Relaxed crystal structures

BeCdSi2As4 (I-4), relaxed in r2SCANh:
{"group": "I-4", "cell": {"a": 5.588, "c": 10.891}, "sites": [["Be", "2a", 0, 0, 0], ["Cd", "2c", 0, 0.5, 0.25], ["Si", "2b", 0, 0, 0.5], ["Si", "2d", 0, 0.5, 0.75], ["As", "8g", 0.2266, 0.2626, 0.8851]]}

Be7Cd8SnSi16As32 (I-4), relaxed in r2SCANh:
{"group": "I-4", "cell": {"a": 11.374, "c": 21.547}, "sites": [["Be", "2a", 0, 0, 0], ["Be", "4f", 0, 0.5, 0.0004], ["Be", "8g", 0.2494, 0.2501, 0.7504], ["Cd", "8g", 0.0018, 0.7501, 0.8753], ["Cd", "8g", 0.0058, 0.7448, 0.3729], ["Sn", "2b", 0, 0, 0.5], ["Si", "2c", 0, 0.5, 0.25], ["Si", "2d", 0, 0.5, 0.75], ["Si", "4e", 0, 0, 0.2505], ["Si", "8g", 0.0003, 0.7519, 0.1256], ["Si", "8g", 0.0017, 0.7429, 0.6265], ["Si", "8g", 0.24, 0.2403, 0.9988], ["As", "8g", 0.1069, 0.8757, 0.0583], ["As", "8g", 0.1119, 0.3648, 0.0572], ["As", "8g", 0.1139, 0.3679, 0.556], ["As", "8g", 0.1156, 0.1377, 0.6918], ["As", "8g", 0.117, 0.6369, 0.193], ["As", "8g", 0.1181, 0.1365, 0.1935], ["As", "8g", 0.1192, 0.6322, 0.6934], ["As", "8g", 0.1371, 0.8464, 0.5666]]}

Be7Cd8SnSi16As32 (I-4), relaxed in HSE06:
{"group": "I-4", "cell": {"a": 11.386, "c": 21.604}, "sites": [["Be", "2a", 0, 0, 0], ["Be", "4f", 0, 0.5, 0.0004], ["Be", "8g", 0.2494, 0.2501, 0.7504], ["Cd", "8g", 0.0018, 0.7502, 0.8754], ["Cd", "8g", 0.0057, 0.7449, 0.3728], ["Sn", "2b", 0, 0, 0.5], ["Si", "2c", 0, 0.5, 0.25], ["Si", "2d", 0, 0.5, 0.75], ["Si", "4e", 0, 0, 0.2504], ["Si", "8g", 0.0002, 0.7518, 0.1256], ["Si", "8g", 0.0015, 0.7428, 0.6266], ["Si", "8g", 0.2399, 0.2401, 0.9989], ["As", "8g", 0.1066, 0.8759, 0.0582], ["As", "8g", 0.1117, 0.3651, 0.0572], ["As", "8g", 0.1136, 0.3682, 0.5559], ["As", "8g", 0.1158, 0.138, 0.692], ["As", "8g", 0.1174, 0.6372, 0.1931], ["As", "8g", 0.1184, 0.1368, 0.1936], ["As", "8g", 0.1196, 0.6324, 0.6935], ["As", "8g", 0.137, 0.8464, 0.5665]]}

SrBe8Cd7Si16As32 (I-4), relaxed in r2SCANh:
{"group": "I-4", "cell": {"a": 11.243, "c": 21.814}, "sites": [["Sr", "2a", 0, 0, 0], ["Be", "8g", 0.0011, 0.249, 0.3749], ["Be", "8g", 0.0009, 0.2523, 0.8738], ["Cd", "2b", 0, 0, 0.5], ["Cd", "4f", 0, 0.5, 0.5002], ["Cd", "8g", 0.2496, 0.7502, 0.2505], ["Si", "2c", 0, 0.5, 0.25], ["Si", "2d", 0, 0.5, 0.75], ["Si", "4e", 0, 0, 0.2497], ["Si", "8g", 0.0001, 0.2496, 0.6252], ["Si", "8g", 0.0015, 0.2536, 0.126], ["Si", "8g", 0.2459, 0.7536, 0.499], ["As", "8g", 0.1106, 0.6195, 0.3168], ["As", "8g", 0.1133, 0.6177, 0.817], ["As", "8g", 0.1141, 0.1186, 0.3168], ["As", "8g", 0.1146, 0.1175, 0.8178], ["As", "8g", 0.1278, 0.8669, 0.4321], ["As", "8g", 0.1311, 0.363, 0.433], ["As", "8g", 0.1323, 0.3638, 0.9328], ["As", "8g", 0.1447, 0.8506, 0.9256]]}

Be8Cd8Si16BiAs31 (P1), relaxed in r2SCANh:
{"group": "P1", "cell": {"a": 11.214, "b": 11.199, "c": 13.499, "alpha": 114.41, "beta": 65.57, "gamma": 89.96}, "sites": [["Be", "1a", 0, 0, 0], ["Be", "1a", -0.0021, 0.0017, 0.5005], ["Be", "1a", -0.0019, 0.5019, 0.0002], ["Be", "1a", 0.0041, 0.522, 0.5135], ["Be", "1a", 0.5027, -0.0012, -0.0024], ["Be", "1a", 0.4958, 0.0009, 0.501], ["Be", "1a", 0.4988, 0.5007, 0.0012], ["Be", "1a", 0.4969, 0.5018, 0.5018], ["Cd", "1a", 0.8667, 0.3822, 0.2354], ["Cd", "1a", 0.8728, 0.3756, 0.7497], ["Cd", "1a", 0.8738, 0.8782, 0.2508], ["Cd", "1a", 0.8748, 0.879, 0.7524], ["Cd", "1a", 0.3727, 0.3756, 0.2504], ["Cd", "1a", 0.3699, 0.3759, 0.7532], ["Cd", "1a", 0.3746, 0.876, 0.2497], ["Cd", "1a", 0.3735, 0.8762, 0.7512], ["Si", "1a", 0.2504, 0.2497, -0.0004], ["Si", "1a", 0.1355, 0.1162, 0.2413], ["Si", "1a", 0.2483, 0.2516, 0.5003], ["Si", "1a", 0.1225, 0.1272, 0.7513], ["Si", "1a", 0.2501, 0.7479, -0.0008], ["Si", "1a", 0.1236, 0.6273, 0.2512], ["Si", "1a", 0.2501, 0.7543, 0.501], ["Si", "1a", 0.125, 0.6273, 0.7522], ["Si", "1a", 0.7473, 0.2508, -0.0001], ["Si", "1a", 0.622, 0.126, 0.2511], ["Si", "1a", 0.7362, 0.2489, 0.5071], ["Si", "1a", 0.6226, 0.1247, 0.7513], ["Si", "1a", 0.749, 0.7509, 0.0008], ["Si", "1a", 0.6216, 0.6288, 0.2518], ["Si", "1a", 0.7479, 0.7527, 0.5012], ["Si", "1a", 0.623, 0.6255, 0.7511], ["Bi", "1a", 0.9424, 0.3246, 0.3837], ["As", "1a", 0.3174, 0.1682, 0.1105], ["As", "1a", 0.6651, 0.0717, 0.386], ["As", "1a", 0.077, 0.4462, 0.1122], ["As", "1a", 0.9415, 0.3128, 0.886], ["As", "1a", 0.3084, 0.1726, 0.6163], ["As", "1a", 0.6702, 0.0745, 0.885], ["As", "1a", 0.0726, 0.4478, 0.619], ["As", "1a", 0.9423, 0.8128, 0.3856], ["As", "1a", 0.3107, 0.6717, 0.1161], ["As", "1a", 0.6657, 0.5785, 0.3874], ["As", "1a", 0.0761, 0.9408, 0.1124], ["As", "1a", 0.9433, 0.812, 0.8858], ["As", "1a", 0.3096, 0.6731, 0.6159], ["As", "1a", 0.6696, 0.5747, 0.886], ["As", "1a", 0.0723, 0.9464, 0.6158], ["As", "1a", 0.4422, 0.3128, 0.3857], ["As", "1a", 0.8084, 0.1686, 0.1128], ["As", "1a", 0.1712, 0.0733, 0.3851], ["As", "1a", 0.5718, 0.446, 0.1168], ["As", "1a", 0.4434, 0.3117, 0.8855], ["As", "1a", 0.8067, 0.1713, 0.6175], ["As", "1a", 0.1696, 0.0749, 0.8854], ["As", "1a", 0.566, 0.4471, 0.6196], ["As", "1a", 0.4422, 0.8147, 0.3858], ["As", "1a", 0.8094, 0.673, 0.1168], ["As", "1a", 0.1727, 0.5785, 0.3863], ["As", "1a", 0.5729, 0.9445, 0.1149], ["As", "1a", 0.4431, 0.8111, 0.8853], ["As", "1a", 0.8066, 0.6777, 0.6197], ["As", "1a", 0.1686, 0.5747, 0.8865], ["As", "1a", 0.5711, 0.9456, 0.6158]]}

Be8HgCd7Si16As32 (I-4), relaxed in r2SCANh:
{"group": "I-4", "cell": {"a": 11.166, "c": 21.817}, "sites": [["Be", "8g", 0.0002, 0.2501, 0.125], ["Be", "8g", 0, 0.25, 0.6251], ["Hg", "2a", 0, 0, 0], ["Cd", "2b", 0, 0, 0.5], ["Cd", "4f", 0, 0.5, 0.5], ["Cd", "8g", 0.2499, 0.2499, 0.2499], ["Si", "2c", 0, 0.5, 0.25], ["Si", "2d", 0, 0.5, 0.75], ["Si", "4e", 0, 0, 0.25], ["Si", "8g", 0.0001, 0.7501, 0.375], ["Si", "8g", 0.0001, 0.7501, 0.875], ["Si", "8g", 0.25, 0.25, 0.0002], ["As", "8g", 0.1131, 0.1189, 0.1824], ["As", "8g", 0.1132, 0.119, 0.6825], ["As", "8g", 0.1134, 0.6188, 0.1825], ["As", "8g", 0.1133, 0.6189, 0.6825], ["As", "8g", 0.131, 0.3633, 0.0676], ["As", "8g", 0.1311, 0.3633, 0.5676], ["As", "8g", 0.131, 0.8629, 0.0675], ["As", "8g", 0.1312, 0.8631, 0.5675]]}

Be7Cd8ZnSi16As32 (I-4), relaxed in r2SCANh:
{"group": "I-4", "cell": {"a": 11.204, "c": 21.835}, "sites": [["Be", "2a", 0, 0, 0], ["Be", "4f", 0, 0.5, 0.0001], ["Be", "8g", 0.2496, 0.2499, 0.75], ["Cd", "8g", 0.0005, 0.7501, 0.8752], ["Cd", "8g", 0.0018, 0.7477, 0.374], ["Zn", "2b", 0, 0, 0.5], ["Si", "2c", 0, 0.5, 0.25], ["Si", "2d", 0, 0.5, 0.75], ["Si", "4e", 0, 0, 0.2501], ["Si", "8g", 0.0001, 0.2496, 0.1252], ["Si", "8g", 0.0006, 0.7472, 0.6257], ["Si", "8g", 0.247, 0.2472, 0.9997], ["As", "8g", 0.1113, 0.8708, 0.0577], ["As", "8g", 0.1128, 0.3679, 0.0575], ["As", "8g", 0.1134, 0.3688, 0.5571], ["As", "8g", 0.1179, 0.1372, 0.6923], ["As", "8g", 0.118, 0.6371, 0.1929], ["As", "8g", 0.1189, 0.1366, 0.1928], ["As", "8g", 0.1192, 0.6349, 0.6929], ["As", "8g", 0.1213, 0.8614, 0.5609]]}

Be8Cd8Si16As31P (P1), relaxed in r2SCANh:
{"group": "P1", "cell": {"a": 11.153, "b": 11.154, "c": 13.455, "alpha": 114.53, "beta": 65.46, "gamma": 90.03}, "sites": [["Be", "1a", 0, 0, 0], ["Be", "1a", 0.0007, -0.0006, 0.4998], ["Be", "1a", 0.0006, 0.4993, -0.0001], ["Be", "1a", -0.0017, 0.4919, 0.4954], ["Be", "1a", 0.4991, 0.0003, 0.0007], ["Be", "1a", 0.5015, -0.0003, 0.4996], ["Be", "1a", 0.5004, 0.4997, -0.0005], ["Be", "1a", 0.5011, 0.4992, 0.4993], ["Cd", "1a", 0.8778, 0.3725, 0.2543], ["Cd", "1a", 0.8758, 0.3747, 0.7499], ["Cd", "1a", 0.8754, 0.8736, 0.2496], ["Cd", "1a", 0.8753, 0.8735, 0.749], ["Cd", "1a", 0.3758, 0.3746, 0.2497], ["Cd", "1a", 0.3768, 0.3746, 0.7487], ["Cd", "1a", 0.375, 0.8747, 0.25], ["Cd", "1a", 0.3755, 0.8745, 0.7494], ["Si", "1a", 0.2499, 0.25, 0.0002], ["Si", "1a", 0.1208, 0.1284, 0.2532], ["Si", "1a", 0.2505, 0.2495, 0.4999], ["Si", "1a", 0.1259, 0.1242, 0.7495], ["Si", "1a", 0.2498, 0.7508, 0.0003], ["Si", "1a", 0.1255, 0.6241, 0.2496], ["Si", "1a", 0.25, 0.7484, 0.4995], ["Si", "1a", 0.1251, 0.6242, 0.7492], ["Si", "1a", 0.7509, 0.2497, -0.0001], ["Si", "1a", 0.626, 0.1246, 0.2496], ["Si", "1a", 0.7554, 0.2504, 0.4971], ["Si", "1a", 0.6259, 0.125, 0.7494], ["Si", "1a", 0.7503, 0.7496, -0.0003], ["Si", "1a", 0.626, 0.6237, 0.2493], ["Si", "1a", 0.7508, 0.7489, 0.4995], ["Si", "1a", 0.6256, 0.6248, 0.7495], ["P", "1a", 0.9446, 0.307, 0.385], ["As", "1a", 0.3092, 0.1715, 0.1164], ["As", "1a", 0.6729, 0.0744, 0.3846], ["As", "1a", 0.0726, 0.4435, 0.1159], ["As", "1a", 0.9451, 0.3108, 0.8846], ["As", "1a", 0.3124, 0.17, 0.6144], ["As", "1a", 0.671, 0.0732, 0.8848], ["As", "1a", 0.074, 0.443, 0.6135], ["As", "1a", 0.9449, 0.8108, 0.3848], ["As", "1a", 0.3115, 0.6704, 0.1145], ["As", "1a", 0.6726, 0.5718, 0.384], ["As", "1a", 0.0727, 0.9454, 0.1159], ["As", "1a", 0.9445, 0.8111, 0.8847], ["As", "1a", 0.3121, 0.6699, 0.6145], ["As", "1a", 0.6712, 0.5732, 0.8845], ["As", "1a", 0.0743, 0.9434, 0.6145], ["As", "1a", 0.4449, 0.3108, 0.3847], ["As", "1a", 0.8123, 0.1715, 0.1156], ["As", "1a", 0.1704, 0.074, 0.385], ["As", "1a", 0.5742, 0.4435, 0.1142], ["As", "1a", 0.4445, 0.3112, 0.8848], ["As", "1a", 0.8131, 0.1705, 0.6139], ["As", "1a", 0.1712, 0.0732, 0.8848], ["As", "1a", 0.5764, 0.4431, 0.6132], ["As", "1a", 0.4449, 0.8103, 0.3846], ["As", "1a", 0.812, 0.6698, 0.1142], ["As", "1a", 0.17, 0.5718, 0.3847], ["As", "1a", 0.574, 0.9441, 0.1149], ["As", "1a", 0.4445, 0.8115, 0.8849], ["As", "1a", 0.813, 0.6682, 0.6133], ["As", "1a", 0.1715, 0.5733, 0.8845], ["As", "1a", 0.5746, 0.9436, 0.6145]]}

MgBe8Cd7Si16As32 (I-4), relaxed in r2SCANh:
{"group": "I-4", "cell": {"a": 11.164, "c": 21.801}, "sites": [["Mg", "2a", 0, 0, 0], ["Be", "8g", 0.0003, 0.2493, 0.1247], ["Be", "8g", 0.0001, 0.2499, 0.6249], ["Cd", "2b", 0, 0, 0.5], ["Cd", "4f", 0, 0.5, 0], ["Cd", "8g", 0.2498, 0.25, 0.25], ["Si", "2c", 0, 0.5, 0.25], ["Si", "2d", 0, 0.5, 0.75], ["Si", "4e", 0, 0, 0.25], ["Si", "8g", 0.0001, 0.7498, 0.375], ["Si", "8g", 0, 0.7501, 0.8751], ["Si", "8g", 0.2496, 0.2497, 0.0001], ["As", "8g", 0.113, 0.3808, 0.1824], ["As", "8g", 0.1134, 0.381, 0.6824], ["As", "8g", 0.1134, 0.881, 0.1826], ["As", "8g", 0.1133, 0.8812, 0.6824], ["As", "8g", 0.13, 0.1346, 0.0666], ["As", "8g", 0.1314, 0.1369, 0.5675], ["As", "8g", 0.1311, 0.6369, 0.0675], ["As", "8g", 0.131, 0.6368, 0.5676]]}
